Relaxed crystal structures

Zr3N (P6322), relaxed in LDA:
{"group": "P6_322", "cell": {"a": 5.561, "c": 5.181}, "sites": [["Zr", "6g", 0.3484, 0, 0], ["N", "2c", "1/3", "2/3", 0.25]]}
